Relaxed structures: amorphous SiO2/HfO2 with an oxide layer of 75% Cs and 25% Y

Each slab has the added oxide between SiO2 below and HfO2 above. Learned potentials melted, quenched and relaxed it. DFT then relaxed only its middle, for up to 12 steps.

A slab (Cs6Hf24O102Si24Y2), relaxed in r2SCAN:
158
Lattice="10.5 0 0 0 10.5 0 0 0 30" pbc="T T F"
O 4.412 6.795 5.184
O 7.144 5.593 5.285
O 6.762 8.245 5.323
O 9.366 8.758 5.332
O 7.743 0.365 5.517
O 1.712 7.989 5.514
O 1.966 5.513 5.719
Si 6.051 6.814 5.698
O 9.973 4.476 5.766
Si 2.872 6.86 5.904
Si 7.913 9.271 5.912
O 7.751 3.126 6.062
Si 8.308 4.665 6.088
O 5.55 1.588 6.193
Si 0.274 8.526 6.151
Si 7.18 1.645 6.392
Si 0.908 4.649 6.625
O 0.64 10.018 6.643
O 3.124 0.401 6.744
O 1.903 3.441 7.148
Si 4.538 0.977 7.311
O 5.881 6.712 7.31
O 10.245 7.582 7.351
O 8.402 5.485 7.486
O 3.268 7.054 7.482
Si 1.796 0.036 7.614
O 7.734 9.245 7.561
O 4.245 4.676 7.686
O 7.498 1.3 7.97
O 0.429 5.288 8.058
Si 4.544 6.226 8.068
Si 9.655 6.299 8.136
Si 3.195 3.532 8.16
O 5.365 10.351 8.161
O 4.045 2.17 8.269
O 1.057 1.199 8.508
Si 6.973 10.341 8.519
O 2.264 9.379 8.659
O 4.766 6.492 9.634
Cs 6.519 3.806 9.652
O 2.927 3.953 9.676
O 9.294 6.216 9.728
Si 0.471 1.386 10.009
O 7.335 10.07 10.012
O 9.501 2.043 10.066
Si 1.797 9.365 10.261
O 0.511 10.338 10.478
O 0.905 4.952 10.785
O 1.314 7.952 10.874
O 1.426 2.301 10.95
Si 2.038 3.824 11.032
Si 9.91 5.428 11.061
O 6.597 7.762 11.063
Si 5.25 6.846 11.159
O 2.997 9.985 11.164
Si 6.87 9.341 11.369
Si 8.817 2.392 11.553
O 9.133 4.092 11.638
O 7.285 2.201 11.696
O 4.104 7.764 11.909
O 5.5 9.988 11.895
O 5.36 5.568 12.078
O 9.918 6.634 12.166
Si 4.038 9.378 12.264
O 2.807 4.051 12.39
Si 0.66 7.715 12.382
O 8.094 9.496 12.361
O 9.652 1.267 12.501
O 0.079 9.162 12.929
Si 9.338 10.242 13.056
O 1.682 7.093 13.421
Y 3.509 5.885 13.491
O 3.68 9.682 13.773
Cs 5.566 2.6 14.043
Cs 1.851 1.489 14.14
Cs 7.7 5.962 14.148
O 9.024 10.327 14.617
O 5.048 7.062 14.918
O 8.056 2.188 15.296
O 3.465 4.896 15.412
O 6.411 10.473 15.361
Si 7.886 0.643 15.553
Y 4.629 9.289 15.728
Cs 0.155 8.392 15.99
Cs 10.292 3.928 16.355
Hf 4.715 5.896 16.494
O 6.246 4.485 16.634
O 3.241 0.229 16.712
O 8.04 7.367 16.68
O 8.421 0.244 17.053
O 3.553 7.616 17.112
O 0.709 1.826 18.155
O 0.706 6.23 18.244
Hf 2.408 0.753 18.387
O 6.074 2.161 18.425
Hf 6.98 4.087 18.416
O 5.904 6.163 18.409
Hf 7.571 7.452 18.451
O 6.523 9.332 18.532
O 1.434 9.301 18.582
Hf 7.58 0.756 18.715
Hf 2.361 7.322 18.68
O 8.537 2.712 18.886
O 3.238 2.533 19.033
O 3.301 5.548 19.041
O 8.41 5.47 19.018
O 9.214 7.943 19.532
O 3.92 0.221 19.702
Hf 10.315 2.209 19.845
O 9.15 0.354 19.878
Hf 10.202 5.945 19.884
Hf 4.821 2.133 19.987
O 3.828 7.867 20.022
Hf 0.047 9.359 20.048
Hf 4.846 6.032 20.094
Hf 5.245 9.299 20.108
O 5.858 4.102 20.25
O 0.461 4.093 20.361
O 1.12 0.649 20.527
O 1.057 7.511 20.544
O 6.329 0.588 20.557
O 6.338 7.541 20.579
O 5.059 2.334 22.178
O 10.313 2.333 22.154
O 5.058 5.833 22.177
O 10.312 5.832 22.154
O 5.058 9.333 22.178
O 10.311 9.332 22.154
O 2.341 2.326 22.363
O 7.586 2.335 22.362
O 2.34 5.828 22.361
O 7.585 5.833 22.363
O 2.341 9.329 22.364
O 7.583 9.334 22.364
Hf 1.226 0.578 22.642
Hf 1.226 4.077 22.639
Hf 1.226 7.579 22.64
Hf 6.471 0.584 22.659
Hf 6.471 4.083 22.66
Hf 6.471 7.582 22.66
Hf 9.063 2.333 23.742
Hf 9.063 5.831 23.742
Hf 9.062 9.332 23.742
Hf 3.806 2.327 23.761
Hf 3.805 5.827 23.759
Hf 3.806 9.327 23.761
O 5.101 0.581 24.134
O 10.354 0.582 24.11
O 5.101 4.081 24.136
O 10.356 4.079 24.11
O 5.101 7.579 24.134
O 10.355 7.583 24.109
O 2.658 0.577 24.182
O 7.915 0.585 24.177
O 2.658 4.078 24.177
O 7.917 4.084 24.178
O 2.658 7.577 24.178
O 7.916 7.582 24.176

A slab (Cs6Hf24O102Si24Y2), relaxed in r2SCAN:
158
Lattice="10.5 0 0 0 10.5 0 0 0 30" pbc="T T F"
O 4.008 6.889 5.196
O 0.987 2.714 5.334
O 1.86 5.415 5.322
O 1.375 8.033 5.38
O 0.278 0.039 5.526
O 5.607 4.732 5.566
O 6.736 7.254 5.58
O 9.162 8.438 5.734
Si 2.464 6.873 5.792
O 5.872 1.86 5.917
Si 5.41 6.345 5.89
Si 0.933 4.253 5.955
Si 0.179 8.973 6.033
O 9.908 4.815 6.061
Si 1.073 1.298 6.185
O 6.916 9.828 6.179
O 2.594 0.757 6.407
Si 6.163 3.413 6.383
O 7.766 3.491 6.402
Si 7.649 8.38 6.371
Si 6.219 0.589 6.914
Si 8.824 4.387 7.201
O 2.664 7.051 7.412
O 1.383 4.031 7.485
O 5.21 6.527 7.488
O 4.829 0.07 7.61
O 0.377 8.959 7.631
O 0.527 1.597 7.715
Si 3.307 0.58 7.862
O 5.564 3.476 7.884
O 8.032 5.595 7.881
O 7.292 1.156 8.026
O 7.77 8.082 7.982
Si 3.836 6.4 8.339
O 9.531 3.603 8.442
O 3.392 2.081 8.484
Si 0.557 3.048 8.464
O 3.46 4.846 8.462
Si 4.21 3.451 8.748
O 2.446 10.055 8.824
Si 7.914 6.791 8.931
Si 1.058 9.267 9.077
Si 7.548 0.773 9.647
O 4.095 7.168 9.715
O 1.276 7.757 9.703
O 9.279 6.791 9.776
O 8.533 10.006 9.784
O 1.226 3.265 9.911
O 6.692 6.538 9.975
O 0.35 10.115 10.239
O 8.328 2.084 10.28
O 4.553 3.462 10.32
Si 0.111 7.137 10.626
O 6.298 0.326 10.681
Si 5.329 6.967 10.748
O 0.639 5.701 11.232
Si 9.418 9.794 11.207
Si 1.048 4.117 11.287
O 5.582 8.311 11.561
Si 4.226 4.188 11.719
O 4.794 5.737 11.72
O 10.143 8.275 11.694
Si 9.015 2.24 11.758
Cs 3.021 0.625 11.949
O 10.294 3.313 11.972
O 2.567 4.104 11.974
Si 6.407 9.733 11.997
O 9.603 0.754 12.108
O 7.988 9.348 12.116
O 7.834 2.87 12.67
O 5.04 3.339 12.802
Cs 8.303 6.317 12.989
O 5.667 10.098 13.358
Si 6.492 3.14 13.623
O 6.722 4.484 14.419
O 6.357 1.84 14.507
Cs 4.332 7.439 14.496
O 3.106 0.518 14.689
Cs 8.823 0.741 15.35
Hf 4.849 0.696 15.358
O 8.14 6.749 15.721
Cs 1.82 3.332 15.845
Y 7.598 4.815 16.416
O 9.245 3.25 16.495
O 4.563 2.195 16.642
Cs 1.319 9.576 16.637
O 5.28 9.645 16.584
Y 7.004 8.039 16.947
O 5.769 6.279 17.117
O 0.708 1.467 18.104
O 8.439 1.111 18.246
O 1.032 7.403 18.271
Hf 9.734 2.737 18.397
O 3.286 4.361 18.407
O 0.577 4.478 18.404
O 8.602 7.584 18.391
O 3.192 0.727 18.48
O 8.49 4.717 18.489
O 3.735 7.824 18.495
Hf 4.379 2.522 18.599
Hf 4.613 5.92 18.784
Hf 4.543 9.739 18.783
Hf 10.119 6.184 18.873
O 5.805 3.96 18.951
O 6.452 9.088 19.018
O 5.63 1.059 19.355
Hf 7.532 0.774 19.905
Hf 1.693 0.994 19.902
Hf 1.889 4.335 20.05
O 6.2 6.333 19.987
Hf 2.095 7.867 19.974
O 1.102 9.617 19.971
Hf 7.34 4.555 20.087
Hf 7.617 7.888 20.108
O 0.617 2.724 20.293
O 3.254 2.616 20.397
O 8.306 2.666 20.36
O 0.86 6.136 20.449
O 3.407 6.043 20.478
O 3.664 9.445 20.532
O 8.721 6.136 20.562
O 8.547 9.639 20.564
O 2.204 0.865 22.179
O 7.455 0.868 22.167
O 2.204 4.364 22.179
O 7.458 4.37 22.164
O 2.2 7.872 22.179
O 7.454 7.879 22.165
O 4.732 0.866 22.373
O 9.986 0.869 22.37
O 4.732 4.369 22.365
O 9.987 4.366 22.366
O 4.73 7.869 22.366
O 9.984 7.87 22.372
Hf 8.872 2.617 22.65
Hf 8.873 6.118 22.648
Hf 3.619 2.617 22.659
Hf 3.618 6.118 22.66
Hf 3.616 9.618 22.662
Hf 8.87 9.621 22.652
Hf 6.209 4.369 23.749
Hf 0.956 0.866 23.765
Hf 6.21 0.867 23.755
Hf 0.955 4.364 23.763
Hf 0.954 7.867 23.765
Hf 6.207 7.869 23.751
O 2.252 2.613 24.135
O 7.503 2.619 24.12
O 2.253 6.116 24.135
O 7.505 6.121 24.117
O 2.252 9.617 24.14
O 7.503 9.621 24.128
O 5.063 2.621 24.18
O 10.308 2.618 24.186
O 5.064 6.12 24.179
O 10.311 6.115 24.181
O 5.062 9.616 24.184
O 10.308 9.619 24.186

A slab (Cs6Hf24O102Si24Y2), relaxed in r2SCAN:
158
Lattice="10.5 0 0 0 10.5 0 0 0 30" pbc="T T F"
O 7.545 0.778 5.122
O 10.329 0.141 5.238
O 1.851 8.677 5.349
O 4.796 1.503 5.465
O 2.276 0.732 5.615
O 6.737 3.185 5.634
O 2.401 5.958 5.567
O 8.548 8.969 5.845
Si 8.825 0.057 5.85
Si 6.364 1.635 5.879
O 4.416 7.71 5.851
Si 1.202 10.078 5.943
O 6.147 5.694 6.045
Si 2.773 7.508 6.003
O 2.776 3.269 6.125
Si 3.366 1.736 6.232
Si 2.027 4.667 6.535
O 0.393 4.509 6.582
Si 6.69 4.343 6.746
O 9.346 6.672 6.786
Si 5.548 6.995 6.807
Si 8.456 7.984 7.111
O 8.212 4.478 7.289
O 6.854 7.806 7.319
O 8.913 0.657 7.382
Si 9.656 5.201 7.397
O 6.475 1.238 7.461
O 0.888 9.844 7.533
O 2.497 7.604 7.602
O 3.584 1.217 7.748
O 5.593 3.934 7.888
O 2.55 5.073 8.023
O 4.798 6.534 8.167
Si 7.773 1.135 8.444
O 9.142 8.653 8.415
Si 3.217 6.475 8.513
Si 0.05 9.358 8.836
O 10.115 5.268 8.944
O 8.247 2.532 9.121
Si 3.523 1.552 9.292
O 2.371 2.689 9.438
Si 5.3 3.756 9.478
O 4.995 2.169 9.698
O 0.805 8.225 9.707
O 7.417 0.215 9.753
O 10.316 0.095 9.866
O 3.092 6.893 10.038
O 4.024 4.447 10.169
O 6.652 4.352 10.19
O 3.125 0.41 10.36
Si 7.853 3.296 10.504
Si 10.347 5.019 10.521
Si 2.679 3.668 10.72
O 1.318 4.51 10.906
Cs 7.174 7.416 10.974
O 9.161 4.049 11.069
O 10.167 6.433 11.28
Si 0.566 7.79 11.257
Si 7.343 0.645 11.361
O 7.145 2.254 11.51
Si 10.265 10.483 11.504
Si 3.357 7.094 11.661
O 4.451 8.33 11.816
Si 2.71 0.939 11.881
O 2.91 2.578 11.922
O 10.119 8.918 11.922
O 8.844 0.543 12.005
O 6.214 10.256 12.046
O 1.113 0.633 12.117
O 1.9 7.748 12.116
O 3.626 5.759 12.411
O 3.692 0.162 12.881
Si 4.918 9.533 12.869
Cs 5.804 5.417 14.141
Cs 1.125 4.745 14.333
O 5.32 9.007 14.27
Cs 2.208 8.577 15.357
O 7.493 7.378 15.513
O 2.788 2.986 15.584
Cs 9.258 9.876 15.584
Cs 5.423 2.258 15.716
O 8.303 4.354 15.818
O 10.447 1.997 16.084
O 4.449 7.121 16.088
O 10.152 6.501 16.284
Hf 5.985 8.329 16.415
O 6.341 10.332 16.497
Hf 1.765 2.174 16.92
Hf 8.267 6.094 16.906
O 2.585 0.364 16.958
O 2.535 5.501 17.06
Hf 9.125 3.078 17.161
O 6.373 6.699 17.747
O 8.012 1.628 17.835
Hf 4.362 5.902 17.751
Hf 0.859 6.148 17.829
O 0.482 3.833 18.021
O 8.183 9.129 18.066
O 5.013 4.085 18.214
O 8.127 4.445 18.313
O 1.558 7.994 18.268
Hf 6.868 0.075 18.398
O 5.227 9.075 18.405
Y 3.452 0.104 18.872
O 9.424 6.498 18.855
O 2.319 2.11 18.994
O 5.281 1.312 19.223
O 3.992 6.756 19.501
O 1.515 5.784 19.778
Hf 5.188 3.168 19.949
Y 8.825 8.358 19.947
Hf 1.555 3.724 19.975
Hf 8.467 5.107 20.116
Hf 5.551 7.894 20.139
Hf 1.955 7.746 20.198
O 7.185 6.723 20.363
O 6.889 9.454 20.502
O 3.477 3.955 20.647
O 6.884 3.951 20.631
O 0.289 8.925 20.589
O 3.468 9.109 20.574
O 10.207 4.077 20.662
O 1.717 2.675 22.287
O 5.218 2.674 22.284
O 8.721 2.676 22.282
O 1.71 7.926 22.279
O 5.22 7.924 22.279
O 8.73 7.926 22.279
O 1.716 5.201 22.476
O 5.217 5.199 22.476
O 8.718 5.202 22.471
O 5.219 10.45 22.475
O 1.718 10.453 22.474
O 8.721 10.453 22.471
Hf 3.465 4.085 22.769
Hf 6.968 4.086 22.766
Hf 10.466 4.084 22.767
Hf 3.466 9.339 22.763
Hf 6.971 9.337 22.761
Hf 10.469 9.334 22.765
Hf 1.717 1.419 23.869
Hf 5.219 1.421 23.866
Hf 8.721 1.42 23.865
Hf 1.715 6.673 23.864
Hf 5.218 6.672 23.863
Hf 8.72 6.672 23.862
O 3.468 2.715 24.242
O 6.97 2.714 24.237
O 10.464 2.712 24.241
O 3.464 7.965 24.231
O 6.971 7.965 24.231
O 10.469 7.964 24.242
O 3.468 0.273 24.29
O 6.97 0.273 24.289
O 10.468 0.269 24.292
O 3.466 5.526 24.291
O 6.968 5.524 24.29
O 10.465 5.52 24.291

A slab (Cs6Hf24O102Si24Y2), relaxed in r2SCAN:
158
Lattice="10.5 0 0 0 10.5 0 0 0 30" pbc="T T F"
O 3.939 5.173 5.2
O 6.318 6.711 5.177
O 1.421 1.264 5.431
O 8.316 8.392 5.355
O 9.181 1.003 5.497
O 1.202 4.577 5.495
O 3.978 0.631 5.631
O 0.269 9.429 5.631
O 8.992 4.563 5.693
O 10.44 6.802 5.703
O 5.67 9.144 5.663
O 6.534 1.057 5.856
Si 5.37 5.598 5.868
Si 6.825 8.054 5.938
Si 0.126 0.5 6.014
O 6.305 4.277 6.025
Si 2.709 4.539 6.087
Si 9.786 8.22 6.062
Si 10.389 5.257 6.176
Si 5.329 0.082 6.306
Si 2.78 1.459 6.3
O 3.137 3.019 6.385
Si 7.97 1.132 6.578
Si 7.769 4.099 6.683
O 8.038 2.604 7.213
O 4.993 6.322 7.269
O 2.613 5.385 7.472
O 0.086 0.824 7.626
O 7.034 8.044 7.567
O 9.595 8.329 7.677
O 8.042 10.459 7.69
O 2.591 0.856 7.801
O 10.423 5.112 7.81
O 5.168 0.045 7.929
O 7.86 4.992 8.033
Si 3.793 6.082 8.312
Si 8.206 8.943 8.256
Si 1.27 0.757 8.728
Si 9.235 4.966 8.902
O 3.26 7.426 9.024
O 4.4 5.068 9.399
O 1.162 9.854 9.527
Si 5.159 0.307 9.579
O 1.246 1.932 9.826
O 9.389 3.612 9.777
O 8.167 8.834 9.838
O 4.253 1.662 9.96
O 9.11 6.168 9.977
O 4.453 9.436 10.239
O 6.524 0.547 10.381
Si 3.632 8.064 10.466
Si 5.056 5.379 10.831
O 6.646 5.607 10.839
Si 1.093 9.476 11.101
Si 9.171 3.266 11.347
Si 8.153 5.973 11.281
O 4.402 6.84 11.294
Si 1.365 1.899 11.443
Si 4.329 2.412 11.427
O 2.307 8.419 11.362
Si 8.552 8.838 11.401
O 10.177 8.871 11.548
O 8.047 2.179 11.575
O 4.746 4.004 11.627
O 1.292 0.351 11.952
O 2.777 2.47 11.984
O 0.112 2.78 11.983
Si 6.984 1.005 12.101
O 8.766 4.692 12.092
O 8.142 7.383 12.071
O 7.781 9.977 12.19
O 5.344 1.549 12.322
Cs 5.224 8.732 13.696
O 7.211 1.187 13.775
Cs 9.435 3.303 14.802
Cs 3.491 4.109 15.043
Cs 10.135 8.037 15.626
Hf 6.745 1.374 15.689
O 0.821 5.341 15.92
O 6.385 3.305 15.983
O 5.482 10.41 15.996
O 5.831 7.352 16.125
O 8.047 0.256 16.697
Y 6.79 5.45 17.068
Hf 6.516 8.951 17.193
Cs 3.059 7.503 17.301
O 8.064 7.525 17.343
O 8.912 4.213 17.356
O 2.241 3.312 17.518
Cs 3.021 0.572 17.571
Hf 0.582 4.524 17.608
O 5.079 8.91 18.52
O 4.996 5.333 18.567
O 2.031 5.554 18.715
Y 8.958 0.475 18.788
O 10.244 2.437 18.818
O 10.197 9.036 18.826
O 4.61 2.403 18.865
Hf 3.455 4.028 19.071
O 7.539 5.639 19.083
O 10.081 5.787 19.055
O 7.484 9.376 19.156
O 7.499 2.026 19.28
Hf 8.675 7.471 19.323
Hf 8.587 3.824 19.43
O 1.824 0.472 20.151
Hf 5.822 2.287 20.425
O 1.939 7.659 20.369
Hf 5.799 8.991 20.43
O 1.944 3.806 20.489
Hf 5.964 5.706 20.48
Hf 0.999 5.925 20.501
Hf 0.804 9.264 20.521
Hf 0.786 2.157 20.555
O 7.179 7.434 20.694
O 7.058 3.961 20.791
O 5.135 0.395 20.888
O 9.846 0.472 20.925
O 4.566 4.032 20.924
O 4.686 7.37 20.948
O 9.869 3.86 20.986
O 9.952 7.466 20.987
O 0.578 2.181 22.607
O 5.829 2.182 22.609
O 0.579 5.691 22.605
O 5.829 5.687 22.609
O 0.581 9.189 22.606
O 5.83 9.188 22.609
O 3.301 2.192 22.803
O 8.551 2.192 22.802
O 3.302 5.691 22.803
O 8.55 5.691 22.801
O 3.301 9.19 22.802
O 8.553 9.19 22.802
Hf 4.417 0.441 23.092
Hf 9.667 0.441 23.09
Hf 4.416 3.942 23.095
Hf 9.665 3.943 23.092
Hf 4.417 7.442 23.092
Hf 9.667 7.441 23.09
Hf 1.831 2.188 24.191
Hf 7.081 2.188 24.193
Hf 1.83 5.69 24.191
Hf 7.082 5.69 24.193
Hf 1.831 9.189 24.191
Hf 7.083 9.189 24.192
O 0.538 0.441 24.563
O 2.978 0.44 24.616
O 5.789 0.441 24.565
O 8.23 0.44 24.615
O 0.538 3.942 24.561
O 2.979 3.94 24.619
O 5.788 3.94 24.567
O 8.229 3.942 24.619
O 0.537 7.442 24.563
O 2.979 7.44 24.617
O 5.788 7.444 24.565
O 8.23 7.439 24.617

A slab (Cs6Hf24O102Si24Y2), relaxed in r2SCAN:
158
Lattice="10.5 0 0 0 10.5 0 0 0 30" pbc="T T F"
O 1.486 5.811 5.059
O 2.027 2.975 5.315
O 1.448 0.438 5.353
O 0.643 8.482 5.415
O 9.312 0.175 5.734
O 3.98 1.221 5.73
O 10.128 4.132 5.812
Si 1.259 4.335 5.772
O 6.756 0.891 5.896
Si 2.407 1.551 6.049
Si 1.515 7.2 5.968
O 5.111 9.277 5.976
Si 0.287 9.986 5.975
O 3.102 7.544 6.182
Si 5.26 0.381 6.301
Si 8.188 0.898 6.708
Si 4.492 8.036 6.86
O 8.543 2.497 7.035
O 7.865 5.227 6.989
Si 9.067 4.085 7.067
O 5.612 6.841 7.055
O 1.867 4.511 7.275
O 0.76 6.857 7.374
O 0.387 9.993 7.598
O 2.063 1.444 7.679
O 5.217 0.581 7.902
Si 6.961 6.324 7.854
O 8.077 10.421 8.053
Si 0.943 5.465 8.195
O 10.018 4.666 8.318
O 7.754 7.709 8.287
O 4.125 8.691 8.317
Si 0.948 0.635 8.599
Cs 4.404 3.506 9.023
Si 7.764 9.139 9.046
Si 4.861 9.972 9.01
O 10.369 1.776 9.063
O 6.547 5.422 9.112
O 1.839 5.78 9.474
O 6.259 9.396 9.624
O 1.416 10.222 9.87
O 8.341 3.574 10.017
O 4.135 0.372 10.139
Si 9.624 2.587 10.323
O 8.781 8.776 10.259
Si 7.293 4.816 10.504
O 8.082 6.202 10.93
Si 1.562 6.416 10.947
O 0.265 3.556 10.965
O 0.004 6.761 10.999
O 2.623 2.431 11.084
O 2.3 7.882 11.093
Si 9.051 7.447 11.21
O 9.23 1.385 11.313
Si 1.651 9.425 11.299
Si 3.541 1.093 11.527
O 6.188 4.433 11.514
Si 1.629 3.527 11.832
O 2.08 5.152 11.87
O 2.662 10.369 12.121
Cs 5.316 7.555 12.219
O 0.363 9.245 12.199
O 4.57 1.685 12.552
O 8.822 7.896 12.744
Si 8.642 1.315 12.849
O 7.087 1.557 12.786
O 1.443 3.021 13.331
O 5.605 9.91 13.44
Si 9.825 9.028 13.467
O 9.009 10.413 13.546
Si 5.741 0.984 13.578
O 9.375 2.533 13.643
Cs 8.21 5.314 14.292
Si 0.273 2.715 14.487
O 10.413 8.468 14.806
O 5.626 1.656 15.013
O 0.655 1.361 15.242
Cs 3.79 3.725 15.214
O 0.126 4.011 15.387
Cs 5.164 9.483 16.255
O 9.185 6.202 16.871
Y 10.481 8.007 16.99
Hf 0.869 0.983 17.2
O 2.336 10.063 17.337
O 2.174 2.73 17.379
Cs 7.191 2.766 17.369
Y 0.255 4.477 17.525
O 7.557 8.375 17.593
O 1.581 6.398 17.741
O 10.01 10.073 17.769
O 10.111 2.313 18.1
Hf 7.968 6.507 18.557
O 6.34 5.405 19.016
O 4.146 8.212 19.022
O 4.208 1.233 19.052
O 3.688 4.707 19.141
O 9.208 4.94 19.078
O 9.579 7.813 19.065
Hf 8.162 9.486 19.136
Hf 2.953 10.021 19.213
O 8.19 0.993 19.252
Hf 2.768 2.821 19.259
Hf 2.736 6.629 19.354
O 1.514 1.013 19.548
O 1.126 3.791 19.704
O 1.722 8.546 19.758
Hf 9.91 1.456 19.985
O 7.179 7.749 20.114
O 6.348 10.076 20.123
O 6.384 2.964 20.393
Hf 5.257 4.621 20.49
Hf 5.435 1.295 20.685
Hf 10.265 4.777 20.743
O 1.296 6.271 20.691
Hf 5.381 8.318 20.665
Hf 0.085 8.029 20.759
O 9.567 9.896 20.863
O 3.927 2.921 21.113
O 4.285 6.495 21.068
O 4.02 9.972 21.145
O 9.377 2.97 21.165
O 9.284 6.501 21.271
O 0.019 1.226 22.796
O 5.272 1.216 22.808
O 0.021 4.723 22.8
O 5.276 4.719 22.806
O 0.023 8.22 22.801
O 5.276 8.211 22.811
O 2.745 1.211 22.992
O 7.991 1.226 23
O 2.745 4.711 22.994
O 7.994 4.728 23.005
O 2.749 8.21 22.999
O 7.994 8.223 23.003
Hf 3.862 2.963 23.285
Hf 9.107 2.975 23.285
Hf 3.864 6.459 23.289
Hf 9.109 6.475 23.289
Hf 3.862 9.962 23.291
Hf 9.107 9.975 23.283
Hf 1.272 1.214 24.38
Hf 6.523 1.221 24.394
Hf 1.273 4.711 24.384
Hf 6.523 4.721 24.396
Hf 1.274 8.212 24.385
Hf 6.525 8.219 24.398
O 2.421 2.96 24.807
O 5.229 2.971 24.763
O 7.672 2.972 24.816
O 10.479 2.971 24.756
O 2.418 6.458 24.808
O 5.226 6.463 24.771
O 7.671 6.475 24.822
O 10.477 6.469 24.762
O 2.417 9.961 24.808
O 5.226 9.968 24.769
O 7.669 9.972 24.813
O 10.476 9.975 24.754

A slab (Cs6Hf24O102Si24Y2), relaxed in r2SCAN:
158
Lattice="10.5 0 0 0 10.5 0 0 0 30" pbc="T T F"
O 3.78 10.468 5.088
O 1.109 0.936 5.167
O 6.567 9.819 5.347
O 9.047 0.356 5.377
O 8.426 7.992 5.505
Si 2.573 0.771 5.847
Si 8.095 9.594 5.879
Si 10.237 1.318 6.002
O 10.096 2.97 6.012
O 6.473 6.124 6.004
Si 5.128 10.182 6.012
O 3.135 2.263 6.186
O 8.878 5.301 6.251
Si 7.968 6.648 6.361
O 5.051 3.951 6.531
O 5.435 1.147 6.694
O 4.681 8.892 6.897
Si 4.541 2.48 6.982
Si 9.962 4.317 6.974
Si 5.628 5.337 7.154
O 0.673 5.413 7.253
O 2.347 10.496 7.283
O 8.275 9.634 7.492
O 10.433 0.871 7.556
O 2.32 7.533 7.672
O 4.578 6.407 7.762
O 7.896 7.128 7.93
Si 3.906 7.888 7.911
Si 0.96 6.769 8.147
O 10.276 7.886 8.135
Si 1.273 0.52 8.387
O 9.624 3.639 8.421
O 6.603 4.826 8.353
Si 8.754 8.41 8.443
O 4.354 2.448 8.588
O 1.946 1.779 9.195
O 4.027 8.64 9.333
Cs 6.099 0.209 9.525
O 0.925 9.984 9.592
O 1.152 6.266 9.675
Si 3.224 2.637 9.752
O 2.784 4.183 9.874
O 8.411 8.793 9.914
Si 9.297 3.55 10.007
Si 6.645 5.006 10
O 8.757 2.036 10.34
O 8.159 4.618 10.385
O 6.387 6.514 10.51
Si 2.255 5.522 10.62
O 5.634 4.006 10.754
O 3.471 6.58 10.786
Si 3.755 8.155 10.872
O 0.032 3.864 10.963
O 4.009 2.082 11.065
Si 1.048 9.748 11.214
Si 8.709 8.911 11.491
O 2.489 9.006 11.472
O 5.13 8.426 11.682
O 10.318 8.756 11.693
Si 8.211 1.502 11.793
O 8.223 10.394 11.83
O 6.654 1.892 11.876
Si 5.28 2.855 11.883
O 0.874 0.614 12.042
Si 6.253 7.186 12.028
O 1.755 5.274 12.12
O 7.759 7.889 12.262
Si 0.409 4.383 12.506
O 9.203 1.945 12.979
O 1.031 3.008 13.191
O 5.796 6.328 13.228
Si 0.306 1.558 13.3
O 4.972 3.149 13.371
O 9.899 5.191 13.372
Cs 3.692 8.239 14.536
Cs 7.382 4.306 14.608
O 0.496 0.851 14.693
Cs 9.607 7.628 14.827
Cs 3.188 4.657 14.877
O 6.401 8.679 15.618
Cs 5.666 1.02 15.87
Y 1.662 1.042 16.649
O 2.924 9.91 16.655
O 4.643 6.307 16.817
O 3.04 2.659 16.935
O 8.065 6.316 16.93
Hf 6.35 7.438 16.984
O 7.445 8.38 18.487
O 10.147 0.917 18.572
O 7.604 0.962 18.624
O 10.112 4.313 18.641
O 5.045 7.95 18.64
O 2.275 0.997 18.729
O 4.856 1.065 18.704
O 7.643 4.235 18.652
O 4.957 4.29 18.692
Hf 8.848 6.019 18.725
Hf 3.903 6.118 18.695
O 9.974 7.987 18.693
Y 3.51 9.632 18.772
Hf 3.53 2.709 18.892
O 2.438 4.724 19.026
O 2.387 7.458 19.049
Hf 8.755 2.619 19.113
Hf 8.774 9.772 19.082
O 7.441 6.263 20.149
Hf 0.993 0.907 20.235
Hf 6.144 0.954 20.225
Hf 0.908 4.302 20.208
Hf 6.244 4.384 20.209
Hf 0.856 8.013 20.185
Hf 6.268 8.057 20.261
O 2.015 9.663 20.415
O 2.1 2.665 20.466
O 7.401 2.636 20.571
O 10.403 6.14 20.601
O 4.879 6.178 20.6
O 7.444 9.752 20.579
O 10.078 2.643 20.671
O 4.882 2.7 20.715
O 4.918 9.677 20.688
O 10.051 9.726 20.677
O 0.78 0.93 22.349
O 0.783 4.426 22.347
O 0.782 7.928 22.349
O 6.033 0.931 22.355
O 6.032 4.432 22.355
O 6.036 7.927 22.353
O 8.753 0.931 22.543
O 3.506 4.434 22.549
O 8.755 4.434 22.542
O 8.757 7.931 22.543
O 3.507 0.933 22.551
O 3.505 7.935 22.551
Hf 4.622 2.685 22.84
Hf 9.87 2.682 22.829
Hf 4.619 6.185 22.841
Hf 9.871 6.182 22.83
Hf 4.621 9.683 22.842
Hf 9.87 9.683 22.831
Hf 2.034 0.932 23.935
Hf 7.287 0.93 23.937
Hf 2.033 4.43 23.935
Hf 7.289 4.432 23.936
Hf 2.032 7.931 23.937
Hf 7.289 7.929 23.937
O 0.74 2.683 24.303
O 5.994 2.685 24.312
O 0.74 6.182 24.304
O 5.993 6.187 24.311
O 0.741 9.682 24.304
O 5.995 9.681 24.312
O 3.182 2.683 24.363
O 8.434 2.682 24.355
O 3.179 6.183 24.364
O 8.437 6.18 24.36
O 3.181 9.683 24.366
O 8.436 9.681 24.358
